Relaxed structures from a DFT study of Hf on Si's site next to a vacancy of O in SiO2 (P3221)

They can include metastable forms and reference structures, such as a clean host or a free molecule. Learned potentials proposed many of the starting structures, and made any amorphous part.

A periodic cell (HfO95Si47, charge +1, net moment 1 μB), relaxed in HSE06:
143
Lattice="-12.2981 4.2602 0 -2.4596 -12.7805 0 7.3788 4.2602 10.8321" pbc="T T T"
Si -8.477 -6.269 0.011
Si -3.63 -6.202 0.05
Si -11.01 -2.054 0.018
Si -6.081 -1.992 0
Si -1.17 -2.018 0.006
O -7.004 -6.007 0.606
O -2.149 -6.005 0.637
O -4.625 -1.775 0.65
O -12.02 2.505 0.649
O -7.108 2.487 0.647
O -4.676 -10.242 0.666
O -11.732 -5.85 0.718
O -9.571 -1.81 0.679
O -12.043 -2.588 1.143
O -9.566 1.74 1.137
O -4.654 1.749 1.144
O -2.249 -10.862 1.207
O -9.388 -6.798 1.238
O -4.59 -6.723 1.222
O -7.088 -2.485 1.157
O -2.174 -2.529 1.16
Si -6.071 -6.501 1.827
Si -1.174 -6.538 1.814
Si -8.531 -2.266 1.827
Si -3.627 -2.282 1.81
Si -11.009 1.999 1.797
Si -6.099 2.002 1.805
Si -3.72 -10.745 1.86
Si -10.831 -6.519 1.891
O -1.743 -7.957 2.359
O -11.502 -7.884 2.416
O -6.597 -7.886 2.447
O -1.736 0.622 2.439
O -9.012 -3.652 2.488
O -4.143 -3.665 2.455
O 0.757 -3.635 2.452
O -6.603 0.627 2.47
O 1.383 -1.125 2.936
O -6.014 3.134 2.949
O -3.657 -9.643 3.034
O -1.063 -5.452 2.99
O -6.033 -5.389 2.991
O -3.556 -1.175 2.981
O -8.465 -1.14 2.98
O -10.783 -5.475 3.112
Si -7.537 -8.513 3.599
Si -2.645 -8.524 3.598
Si -5.08 -4.258 3.628
Si -0.146 -4.278 3.62
Si -7.532 0.002 3.626
Si -2.63 -0.026 3.616
Si -9.985 4.278 3.577
Si -9.898 -4.262 3.686
O -8.473 -7.374 4.25
O -3.51 -7.321 4.206
O 1.378 1.16 4.214
O -1.096 -3.159 4.279
O -10.872 -3.136 4.293
O -5.999 -3.099 4.262
O -8.472 1.138 4.274
O -3.56 1.107 4.278
O -1.689 -9.14 4.737
O -1.647 -0.633 4.738
O -4.164 -4.875 4.804
O 0.808 -4.891 4.765
O -6.598 -0.611 4.794
O -4.144 3.628 4.752
O -9.074 3.651 4.752
O -8.944 -4.837 4.85
Si -8.514 -6.278 5.434
Si -3.605 -6.256 5.41
Si 1.311 -6.263 5.433
Si -6.064 -1.99 5.425
Si -1.131 -2.002 5.403
Si -8.543 2.284 5.403
Si -3.618 2.256 5.406
Si 1.287 2.258 5.392
O 0.337 -1.77 6.024
O -7.08 2.562 6.024
O -7.051 -6.118 6.072
O -2.153 -6.008 6.052
O -4.616 -1.76 6.092
O -9.541 -1.745 6.105
O -2.176 2.494 6.07
O 2.732 2.501 6.056
O -4.585 -6.842 6.55
O 0.274 1.739 6.538
O 0.298 -6.758 6.581
O -7.068 -2.486 6.593
O 2.795 -2.475 6.608
O -2.121 -2.439 6.597
O -4.63 1.775 6.574
O -7.096 6.023 6.567
Si -6.032 -6.611 7.21
Si -1.16 -6.514 7.217
Si -8.53 -2.303 7.218
Si -3.588 -2.281 7.221
Si 1.313 -2.247 7.214
Si -1.165 1.983 7.218
Si 3.746 2.007 7.207
Si -6.078 2.073 7.175
O -4.042 -3.714 7.799
O -6.654 0.67 7.795
O -1.683 -7.892 7.859
O -9.035 -3.661 7.89
O 0.801 -3.629 7.861
O -1.705 0.605 7.87
O 3.234 0.628 7.862
O -4.094 4.807 7.889
O -5.945 -5.474 8.347
O -1.09 -5.384 8.366
O 3.842 -5.441 8.427
O -3.572 -1.194 8.436
O 1.365 -1.129 8.375
O -6.024 3.119 8.39
O -1.065 3.092 8.383
O 3.817 3.127 8.366
Si -5.003 -4.325 8.941
Si -7.66 0.115 8.886
Si 2.296 -8.536 9.034
Si -0.151 -4.252 9.01
Si -2.602 -0.039 9.043
Si 2.292 0.018 9.017
Si -5.06 4.238 9.046
Si -0.147 4.253 9.019
O -5.936 -3.116 9.481
O 1.381 -7.375 9.666
O -1.074 -3.11 9.666
O 3.795 -3.115 9.735
O -3.58 1.069 9.697
O 1.359 1.15 9.669
O -5.985 5.39 9.673
O -1.097 5.385 9.658
O -4.136 -4.891 10.172
O 0.774 -4.881 10.169
O -1.665 -0.641 10.207
O 3.234 -0.604 10.179
O -4.162 3.581 10.212
O 5.677 3.618 10.195
O 0.792 3.65 10.184
Hf -6.028 -1.678 10.694
Si 1.266 -6.262 10.825
Si -1.173 6.5 10.821

A periodic cell (HfO95Si47, charge +2), relaxed in HSE06:
143
Lattice="-12.2981 4.2602 0 -2.4596 -12.7805 0 7.3788 4.2602 10.8321" pbc="T T T"
Si -6.076 -10.488 0.018
Si -1.065 -2.009 0.047
Si -8.538 2.23 0.079
O -2.154 -6.153 0.355
O -11.948 -6.134 0.549
O -4.446 -1.904 0.543
O -4.61 -10.264 0.64
O -7.064 -6.034 0.61
O -9.473 -1.812 0.64
O -11.949 2.729 0.599
O -7.089 2.474 0.72
O -9.488 -6.942 1.021
O -4.597 -6.705 1.127
O -11.989 -2.389 1.128
O -2.138 -10.985 1.172
O -6.948 -2.45 1.177
O -4.609 1.791 1.181
O -9.557 1.836 1.278
O -1.934 -2.624 1.459
Si -1.207 -6.461 1.619
Si -10.928 -6.672 1.664
Si -3.589 -10.706 1.809
Si -6.058 -6.496 1.776
Si -8.43 -2.255 1.787
Si -11.007 2.193 1.817
Si -3.61 -2.23 1.869
Si -6.052 2.009 1.865
O 0.501 -3.397 2.31
O -11.487 -7.982 2.406
O -1.663 -7.754 2.441
O -8.876 -3.689 2.405
O -6.547 -7.86 2.479
O -4.074 -3.59 2.547
O -1.63 0.71 2.506
O -1.396 -5.15 2.575
O -6.507 0.622 2.551
Si -1.025 -3.624 2.702
O -10.784 -5.527 2.782
O -3.508 -9.557 2.933
O -6.01 -5.337 2.898
O -8.405 -1.143 2.945
O -3.516 -1.013 2.884
O 1.302 -1.014 3.025
O -5.971 3.158 2.994
Si -9.974 -4.309 3.376
Si -7.502 -8.476 3.623
Si -2.602 -8.398 3.578
Si -5.118 -4.227 3.626
Si -2.61 0.114 3.634
Si -9.947 4.315 3.638
Si -7.51 -0.007 3.653
O -10.994 -3.246 4.015
O -1.44 -3.01 4.093
O -8.465 -7.304 4.213
O -3.559 -7.291 4.233
O -6.059 -3.067 4.213
O -8.462 1.149 4.237
O -3.564 1.234 4.263
O 1.544 1.279 4.307
O -1.649 -9.012 4.736
O -9.287 -4.862 4.824
O -4.257 -4.843 4.826
O -1.731 -0.553 4.811
O -9.037 3.648 4.779
O -4.155 3.715 4.835
O -6.675 -0.642 4.887
Si -8.609 -6.259 5.411
Si -3.719 -6.23 5.433
Si -6.078 -2.024 5.448
Si -1.261 -1.994 5.36
Si -8.543 2.249 5.411
Si 1.313 2.412 5.417
Si -3.637 2.32 5.463
Hf 1.561 -7.669 5.919
O 0.258 -1.946 5.872
O -4.605 -1.786 6.039
O -7.203 -5.915 6.089
O -2.318 -5.929 6.147
O -9.438 -1.981 6.085
O -7.11 2.5 6.097
O -2.177 2.529 6.117
O 2.783 2.813 6.105
O -4.762 -6.804 6.519
O 2.722 -2.521 6.535
O -2.178 -2.528 6.56
O -4.645 1.785 6.602
O 0.321 1.888 6.569
O -7.172 6.014 6.558
O 0.071 -6.811 6.673
O -6.971 -2.648 6.657
Si 1.231 -2.351 7.104
Si -6.175 -6.494 7.206
Si -3.623 -2.276 7.227
Si -6.106 1.984 7.247
Si -1.153 2.002 7.249
Si 3.685 1.991 7.223
Si -1.36 -6.484 7.306
Si -8.422 -2.352 7.268
O 3.045 0.626 7.71
O 3.098 -8.012 7.811
O 0.765 -3.746 7.757
O -1.629 0.579 7.837
O -4.304 4.93 7.831
O -1.917 -7.869 7.894
O -4.147 -3.644 7.893
O -6.637 0.592 7.865
O 1.223 -1.178 8.229
O -6.038 -5.411 8.385
O -3.533 -1.14 8.363
O -6.036 3.085 8.434
O 3.781 3.077 8.42
O 3.924 -5.581 8.473
O -1.188 -5.402 8.478
O -1.106 3.021 8.5
Si 2.192 -0.088 8.902
Si -5.078 -4.291 9.037
Si -0.148 -4.28 8.975
Si -7.517 -0.072 9.039
Si -2.581 -0.013 9.007
Si -5.075 4.215 9.044
Si 2.242 -8.58 9.115
Si -0.197 4.193 9.12
O -1.007 -3.05 9.535
O 3.7 -3.298 9.624
O 1.377 -7.389 9.709
O -6.057 -3.181 9.678
O -3.508 1.135 9.656
O 1.358 1.055 9.666
O -5.993 5.312 9.839
O -1.13 5.252 9.885
O 3.21 -0.745 9.96
O -4.027 3.647 10.121
O 0.922 3.594 10.133
O -4.143 -4.957 10.174
O 0.787 -4.88 10.151
O -6.536 -0.623 10.193
O -1.683 -0.627 10.2
O 5.557 3.531 10.303
Si 3.708 -2.093 10.687
Si -6.061 -2.032 10.812
Si -1.119 -2.025 10.759
Si 1.399 2.206 10.789
Si -3.548 2.264 10.803

A periodic cell (HfO95Si47, charge -1, net moment 1 μB), relaxed in HSE06:
143
Lattice="-12.2981 4.2602 0 -2.4596 -12.7805 0 7.3788 4.2602 10.8321" pbc="T T T"
Si -8.481 -6.267 0.017
Si -11.011 -2.045 0.006
O -7.01 -6.007 0.615
O -9.555 -1.79 0.644
O -12.015 2.485 0.637
O -7.11 2.513 0.633
O -4.651 -10.301 0.687
O -2.159 -6.003 0.669
O -11.717 -5.662 0.712
O -4.633 -1.777 0.664
O -7.091 -2.501 1.148
O -9.557 1.751 1.134
O -4.656 1.772 1.127
O -9.418 -6.763 1.232
O -4.584 -6.784 1.156
O -12.008 -2.513 1.179
O -2.174 -2.492 1.156
O -2.195 -11.095 1.316
Si -6.033 -6.523 1.792
Si -1.166 -6.523 1.82
Si -10.883 -6.421 1.838
Si -8.537 -2.255 1.805
Si -3.624 -2.273 1.82
Si -11.001 2.013 1.791
Si -6.096 2.022 1.784
Si -3.648 -10.786 1.86
O -11.56 -7.802 2.347
O -6.591 -7.889 2.437
O -6.6 0.64 2.435
O -1.656 -7.918 2.462
O -4.117 -3.658 2.476
O -9.029 -3.63 2.476
O 0.785 -3.619 2.464
O -1.794 0.643 2.507
O -8.463 -1.118 2.946
O 1.387 -1.106 2.921
O -6.017 3.147 2.938
O -3.613 -9.64 3.012
O -5.982 -5.41 2.962
O -1.073 -5.403 2.98
O -3.588 -1.172 2.996
O -10.774 -5.472 3.143
Si -9.98 4.32 3.527
Si -7.534 -8.505 3.591
Si -2.622 -8.53 3.606
Si -5.066 -4.269 3.631
Si -0.144 -4.254 3.617
Si -7.518 0.011 3.601
Si -9.898 -4.246 3.688
Si -2.688 -0.011 3.655
O -8.462 -7.359 4.24
O -3.514 -7.34 4.215
O 1.378 1.149 4.245
O -8.444 1.153 4.25
O -10.862 -3.116 4.3
O -5.999 -3.127 4.269
O -1.08 -3.114 4.263
O -3.645 1.095 4.325
O -6.572 -0.628 4.736
O -4.147 3.635 4.745
O -9.013 3.682 4.652
O -1.704 -9.147 4.784
O -4.164 -4.894 4.815
O 0.788 -4.878 4.773
O -8.918 -4.819 4.834
O -1.732 -0.63 4.798
Si -8.507 -6.261 5.421
Si -3.614 -6.281 5.418
Si 1.322 -6.242 5.442
Si -6.086 -1.998 5.427
Si -1.178 -2.001 5.427
Si 1.276 2.247 5.415
Si -8.53 2.32 5.362
Si -3.671 2.261 5.439
O -7.09 2.605 6.018
O -7.045 -6.113 6.065
O -2.172 -6.018 6.08
O -4.633 -1.771 6.089
O -9.547 -1.707 6.105
O 0.265 -1.727 6.078
O -2.204 2.481 6.071
O 2.715 2.489 6.093
O -4.601 -6.889 6.539
O 2.733 -2.412 6.501
O 0.253 1.725 6.55
O -7.097 6.045 6.549
O 0.291 -6.757 6.57
O -7.112 -2.476 6.563
O -2.171 -2.527 6.578
O -4.671 1.826 6.615
Si -6.047 -6.653 7.205
Si -1.154 -6.512 7.228
Si -3.628 -2.317 7.228
Si 1.306 -2.226 7.207
Si -6.161 2.019 7.211
Si -1.189 1.979 7.217
Si 3.756 2.005 7.223
Si -8.537 -2.209 7.273
O -6.728 0.639 7.744
O -4.111 -3.739 7.8
O 0.794 -3.613 7.848
O -4.149 4.76 7.839
O -1.67 -7.892 7.876
O 3.229 -7.886 7.85
O -1.718 0.607 7.875
O 3.272 0.621 7.886
O -5.937 -5.572 8.375
O -1.064 -5.386 8.376
O 3.804 -5.388 8.443
O -3.53 -1.226 8.425
O 1.389 -1.125 8.38
O -6.088 3.106 8.411
O -1.074 3.105 8.369
O 3.832 3.128 8.374
Si 2.315 -8.512 9.014
Si -5.093 -4.329 8.953
Si -0.119 -4.25 9.017
Si -2.612 -0.052 9.048
Si 2.334 -0.004 9.043
Si -5.099 4.209 9.025
Si -0.149 4.251 9.021
Si -7.398 -0.051 9.12
O -6.088 -3.209 9.445
O 3.881 -3.065 9.603
O 1.371 -7.389 9.675
O -1.056 -3.126 9.688
O -3.562 1.075 9.699
O 1.387 1.145 9.663
O -5.99 5.387 9.667
O -1.089 5.385 9.665
O -4.152 -4.885 10.156
O 0.813 -4.881 10.166
O -1.635 -0.638 10.188
O 3.238 -0.613 10.225
O -4.158 3.583 10.176
O 0.783 3.631 10.182
O 5.697 3.623 10.167
Hf -6.089 -1.695 10.703
Si 1.308 -6.263 10.828
Si 3.787 -2.026 10.805
Si 1.302 2.252 10.829
Si 6.213 2.251 10.821
Si -1.178 6.524 10.808

A periodic cell (HfO95Si47, charge +1, net moment 1 μB), relaxed in HSE06:
143
Lattice="-12.2981 4.2602 0 -2.4596 -12.7805 0 7.3788 4.2602 10.8321" pbc="T T T"
Si -13.401 -6.263 0.006
Si -1.114 -2.009 0.022
Si -8.518 2.22 0.012
O -2.167 -6.163 0.409
O -11.98 2.726 0.545
O -4.629 -10.296 0.61
O -11.939 -6.098 0.639
O -7.048 -6.048 0.602
O -4.458 -1.932 0.571
O -9.49 -1.811 0.656
O -7.101 2.474 0.718
O -2.15 -10.996 1.141
O -9.483 -6.854 1.127
O -4.602 -6.776 1.145
O -4.625 1.769 1.147
O -6.963 -2.45 1.168
O -12.008 -2.382 1.161
O -9.578 1.763 1.153
O -1.942 -2.64 1.463
Si -1.219 -6.473 1.668
Si -11.01 2.15 1.719
Si -3.602 -10.723 1.774
Si -10.927 -6.597 1.783
Si -6.062 -6.525 1.781
Si -8.446 -2.3 1.789
Si -6.058 1.993 1.849
Si -3.608 -2.252 1.883
O 0.493 -3.435 2.22
O -8.874 -3.739 2.371
O -11.461 -7.953 2.464
O -6.58 -7.88 2.473
O -1.659 -7.757 2.508
O -6.53 0.599 2.516
O -1.637 0.697 2.488
O -1.4 -5.157 2.628
O -4.049 -3.613 2.576
Si -1.015 -3.626 2.696
O -3.54 -9.557 2.879
O -10.836 -5.457 2.905
O -5.987 -5.362 2.896
O 1.344 -1.084 2.939
O -3.519 -1.028 2.893
O -8.418 -1.191 2.974
O -5.974 3.123 2.995
Si -9.928 -4.268 3.482
Si -7.534 -8.482 3.628
Si -2.626 -8.45 3.599
Si -5.103 -4.262 3.643
Si -7.497 -0.04 3.643
Si -2.617 0.115 3.621
Si -9.979 4.273 3.617
O -10.87 -3.036 3.887
O -1.397 -2.965 4.077
O -8.485 -7.327 4.225
O -6.033 -3.092 4.221
O -8.464 1.102 4.239
O -3.574 1.239 4.24
O 1.388 1.169 4.228
O -3.59 -7.351 4.267
O -1.717 -9.122 4.744
O -4.246 -4.89 4.84
O -9.114 -4.826 4.767
O -1.744 -0.529 4.815
O -9.102 3.594 4.782
O -4.169 3.709 4.829
O -6.632 -0.661 4.857
Hf 1.363 -6.007 5.305
Si -8.591 -6.216 5.394
Si -1.251 -1.962 5.357
Si -8.575 2.21 5.41
Si -3.659 2.315 5.45
Si 1.26 2.281 5.39
Si -3.714 -6.277 5.46
Si -6.063 -2.045 5.454
O 0.257 -1.875 5.893
O -4.582 -1.781 6.027
O 2.703 2.537 6.047
O -7.148 -5.963 6.06
O -2.294 -5.988 6.136
O -7.151 2.469 6.108
O -2.215 2.528 6.127
O -9.253 -1.682 6.205
O 2.687 -2.592 6.521
O 0.246 1.754 6.528
O -7.137 6.034 6.541
O -4.729 -6.82 6.584
O 0.155 -6.665 6.62
O -2.162 -2.516 6.555
O -4.675 1.767 6.573
O -6.929 -2.669 6.665
Si 1.218 -2.329 7.117
Si -6.168 -6.496 7.221
Si -3.614 -2.283 7.219
Si -6.122 1.971 7.243
Si -1.182 1.976 7.238
Si 3.704 1.994 7.181
Si -1.286 -6.506 7.281
Si -8.369 -2.392 7.34
O 0.691 -3.715 7.762
O 3.184 0.597 7.791
O -1.768 -7.926 7.855
O -9.006 -3.76 7.941
O -4.128 -3.666 7.856
O -6.616 0.578 7.88
O -1.698 0.582 7.855
O -4.29 4.934 7.869
O 1.278 -1.169 8.241
O -6.04 -5.391 8.388
O -3.546 -1.173 8.386
O -6.037 3.077 8.423
O 3.771 3.089 8.367
O -1.21 -5.424 8.478
O -1.057 3.024 8.46
O 4.037 -5.638 8.577
Si 2.253 -0.077 8.921
Si 2.242 -8.573 9.039
Si -5.062 -4.278 9.019
Si -0.195 -4.289 8.997
Si -2.613 -0.032 9.035
Si -7.468 -0.083 9.079
Si -5.088 4.207 9.051
Si -0.122 4.185 9.064
O 3.733 -3.301 9.632
O -1.067 -3.093 9.611
O 1.351 -7.391 9.653
O -5.972 -3.126 9.68
O -3.543 1.1 9.703
O 1.375 1.055 9.658
O -6.023 5.283 9.845
O -1.051 5.287 9.773
O 3.192 -0.761 10.038
O -4.121 -4.948 10.15
O 0.779 -4.888 10.138
O -4.044 3.623 10.127
O 0.934 3.59 10.14
O -1.676 -0.637 10.199
O -6.467 -0.567 10.251
O 5.459 3.5 10.31
Si 3.704 -2.12 10.72
Si 1.289 -6.26 10.807
Si -1.132 -2.022 10.807
Si 1.401 2.197 10.789
Si -3.569 2.251 10.831

A periodic cell (HfO95Si47, charge +2), relaxed in HSE06:
143
Lattice="-12.2981 4.2602 0 -2.4596 -12.7805 0 7.3788 4.2602 10.8321" pbc="T T T"
Si -11.025 -2.071 0.042
Si -8.563 2.281 0.002
Si -6.193 -10.572 0.063
Si -8.498 -6.323 0.057
Si -6.066 -1.935 0.052
O -2.152 -6.228 0.498
O -7.019 -6.043 0.62
O -9.556 -1.867 0.645
O -12.016 2.522 0.621
O -4.779 -10.234 0.725
O -4.619 -1.697 0.71
O -7.124 2.546 0.668
O -11.736 -6.136 0.793
O -2.271 -10.505 0.889
O -2.171 -2.565 1.069
O -4.594 -6.782 1.163
O -12.037 -2.548 1.203
O -7.076 -2.476 1.189
O -4.723 1.651 1.198
O -9.572 1.766 1.152
O -9.36 -6.945 1.278
Si -3.638 -10.658 1.76
Si -6.048 -6.525 1.822
Si -1.215 -6.537 1.789
Si -8.541 -2.307 1.825
Si -3.564 -2.237 1.805
Si -11.033 2 1.78
Si -6.152 2.009 1.836
Si -10.786 -6.715 1.982
O 0.73 -3.639 2.418
O -1.456 0.654 2.369
O -6.566 -7.897 2.474
O -1.675 -7.928 2.454
O -9.034 -3.697 2.468
O -4.118 -3.584 2.487
O -6.755 0.675 2.497
O -8.934 4.721 2.628
O -1.213 -5.341 2.858
O -3.327 -1.121 2.944
O -3.576 -9.639 3.001
O -5.961 -5.386 2.955
O -8.52 -1.184 2.99
O 1.328 -1.152 2.956
O -6.009 3.131 2.983
O -10.747 -5.589 3.115
Si -7.508 -8.526 3.62
Si -2.618 -8.521 3.637
Si -0.206 -4.287 3.558
Si -5.041 -4.247 3.626
Si -7.585 -0.059 3.648
Si -2.372 0.019 3.551
Si -9.915 -4.33 3.661
Si -10.047 4.196 3.68
O -3.533 -7.346 4.224
O -10.988 -3.268 4.218
O -3.32 1.139 4.217
O 1.359 1.139 4.246
O -8.439 -7.383 4.27
O -1.079 -3.162 4.309
O -6.001 -3.146 4.308
O -8.542 1.012 4.429
O 0.726 -5.005 4.657
O -1.406 -0.597 4.701
O -1.711 -9.16 4.806
O -4.099 -4.861 4.781
O -8.942 -4.841 4.842
O -6.569 -0.64 4.755
O -4.121 3.594 4.768
O -9.326 3.484 4.968
Si 1.259 -6.364 5.324
Si -8.485 -6.269 5.437
Si -3.569 -6.245 5.399
Si -6.052 -2.006 5.438
Si -1.035 -1.991 5.406
Si -3.555 2.221 5.381
Si 1.268 2.233 5.439
Si -8.504 2.223 5.454
O -9.536 -1.861 5.862
O -2.092 -6.041 6
O -7.056 2.645 5.964
O -7.023 -6.098 6.072
O 0.475 -1.919 6.052
O -4.597 -1.773 6.099
O 2.729 2.451 6.07
O -2.19 2.5 6.174
O -4.648 1.644 6.45
O -4.534 -6.766 6.577
O 0.337 -6.786 6.576
O -7.079 -2.411 6.622
O -2.057 -2.299 6.618
O 0.263 1.7 6.591
O -7.07 6.03 6.567
O 2.997 -2.669 6.923
Si -8.596 -2.226 7.109
Si -6.034 2.09 7.096
Si -5.989 -6.549 7.215
Si -1.13 -6.533 7.194
Si -3.55 -2.265 7.219
Si 3.78 2.03 7.213
Si -1.159 1.989 7.298
Si 1.317 -2.268 7.357
O -6.832 0.799 7.721
O -3.944 -3.716 7.796
O -1.662 -7.883 7.884
O 3.243 -7.771 7.93
O 3.307 0.658 7.923
O -3.989 4.856 7.908
O 0.894 -3.641 8.034
O -1.718 0.628 7.989
O 3.595 -5.178 8.101
Si 3.915 -3.626 8.115
O -5.94 -5.385 8.329
O -1.078 -5.361 8.305
O -5.907 3.143 8.286
O 3.84 3.191 8.323
O 1.432 -1.063 8.382
O -1.035 3.107 8.444
O -3.611 -1.202 8.475
Si -4.963 -4.271 8.926
Si 2.297 -8.48 9.031
Si -4.986 4.255 9.011
Si -0.19 -4.285 9.078
Si -2.628 -0.064 9.115
Si 2.344 0.096 9.076
Si -0.131 4.29 9.057
O -5.85 -2.993 9.409
O 3.6 -3.026 9.545
O -1.108 -3.098 9.649
O -5.937 5.389 9.625
O 1.337 -7.387 9.71
O 1.394 1.219 9.7
O -1.087 5.435 9.666
O -3.697 0.96 9.792
O 5.7 3.628 10.147
O -4.158 -4.847 10.194
O 3.246 -0.554 10.249
O -4.135 3.547 10.183
O 0.79 3.705 10.246
O 0.632 -4.931 10.285
O -1.735 -0.691 10.298
Hf -5.807 -1.499 10.539
Si 3.706 -1.986 10.803
Si 6.226 2.247 10.781

A periodic cell (HfO95Si47), relaxed in HSE06:
143
Lattice="-12.2981 4.2602 0 -2.4596 -12.7805 0 7.3788 4.2602 10.8321" pbc="T T T"
Si -8.466 -6.265 0.008
Si -3.606 -6.25 0.003
Si -11.006 -2.049 0.008
O -6.995 -6.01 0.606
O -4.625 -1.784 0.645
O -7.102 2.486 0.642
O -4.663 -10.244 0.674
O -2.151 -5.985 0.651
O -11.703 -5.757 0.695
O -9.562 -1.796 0.665
O -12.013 2.517 0.652
O -7.087 -2.497 1.143
O -9.561 1.736 1.123
O -4.643 1.771 1.136
O -9.388 -6.781 1.232
O -4.575 -6.746 1.197
O -12.025 -2.557 1.153
O -2.169 -2.496 1.157
O -2.244 -10.917 1.289
Si -6.042 -6.51 1.811
Si -1.171 -6.531 1.805
Si -8.528 -2.261 1.812
Si -3.624 -2.276 1.809
Si -10.998 2.003 1.793
Si -6.087 2.009 1.797
Si -3.72 -10.742 1.882
Si -10.842 -6.47 1.854
O -6.585 -7.885 2.448
O -1.721 -7.948 2.375
O -11.528 -7.842 2.363
O 0.766 -3.63 2.444
O -4.125 -3.659 2.464
O -9.017 -3.641 2.479
O -6.58 0.628 2.454
O -1.783 0.644 2.473
O 1.412 -1.126 2.934
O -6.011 3.143 2.941
O -3.668 -9.622 3.044
O -6.005 -5.394 2.977
O -1.062 -5.444 2.988
O -3.584 -1.168 2.98
O -8.449 -1.131 2.959
O -10.777 -5.473 3.117
Si -7.531 -8.507 3.597
Si -2.635 -8.519 3.596
Si -5.07 -4.258 3.628
Si -0.144 -4.272 3.611
Si -7.512 0.004 3.612
Si -2.675 -0.017 3.637
Si -9.954 4.29 3.553
Si -9.899 -4.253 3.682
O -8.466 -7.365 4.242
O -3.491 -7.314 4.211
O -8.449 1.146 4.246
O 1.404 1.147 4.229
O -10.878 -3.129 4.285
O -5.996 -3.108 4.264
O -1.087 -3.14 4.259
O -3.614 1.1 4.309
O -1.682 -9.148 4.734
O -8.998 3.667 4.694
O -4.16 -4.875 4.81
O 0.804 -4.883 4.759
O -8.934 -4.828 4.838
O -6.578 -0.616 4.77
O -1.692 -0.634 4.754
O -4.149 3.63 4.755
Si -8.509 -6.267 5.425
Si -3.601 -6.255 5.416
Si 1.322 -6.253 5.426
Si -6.071 -1.993 5.429
Si -1.148 -2.001 5.4
Si -8.52 2.29 5.381
Si -3.649 2.258 5.433
Si 1.295 2.254 5.393
O 0.305 -1.74 6.032
O -7.075 2.535 6.042
O -7.045 -6.113 6.064
O -2.156 -5.999 6.071
O -4.615 -1.767 6.087
O -9.531 -1.736 6.074
O -2.185 2.485 6.062
O 2.73 2.508 6.074
O -4.588 -6.86 6.54
O 2.757 -2.446 6.533
O 0.269 1.736 6.526
O 0.302 -6.75 6.571
O -7.081 -2.477 6.585
O -2.134 -2.482 6.579
O -4.638 1.799 6.615
O -7.092 6.036 6.557
Si -6.036 -6.63 7.202
Si -1.149 -6.51 7.22
Si -3.594 -2.295 7.217
Si -8.531 -2.226 7.242
Si 1.31 -2.236 7.194
Si -6.111 2.015 7.227
Si -1.169 1.978 7.206
Si 3.757 2.014 7.215
O -4.055 -3.728 7.789
O 0.785 -3.618 7.835
O -6.632 0.632 7.84
O -1.669 -7.894 7.855
O -9.045 -3.62 7.87
O -1.698 0.601 7.862
O 3.255 0.633 7.87
O -4.113 4.79 7.867
O -5.934 -5.512 8.351
O -1.073 -5.391 8.377
O 3.815 -5.372 8.398
O -3.539 -1.21 8.426
O 1.379 -1.127 8.362
O -6.056 3.123 8.402
O -1.059 3.094 8.366
O 3.838 3.137 8.369
Si -5.014 -4.339 8.935
Si 2.317 -8.51 9.019
Si -0.133 -4.245 9.004
Si -2.595 -0.043 9.039
Si 2.316 0.003 9.021
Si -5.076 4.227 9.036
Si -0.137 4.246 9.008
Si -7.463 -0.022 9.097
O -5.959 -3.161 9.478
O 1.383 -7.375 9.673
O -1.063 -3.113 9.669
O 3.853 -3.111 9.69
O -3.553 1.078 9.69
O 1.371 1.14 9.657
O -5.973 5.4 9.674
O -1.084 5.375 9.654
O -4.12 -4.901 10.155
O 0.796 -4.868 10.161
O -1.639 -0.636 10.194
O 3.235 -0.615 10.192
O -4.155 3.584 10.194
O 0.798 3.636 10.173
O 5.701 3.635 10.177
Hf -6.051 -1.734 10.725
Si 1.288 -6.248 10.82
Si 1.303 2.253 10.821
Si 6.219 2.259 10.83
Si -1.164 6.496 10.811
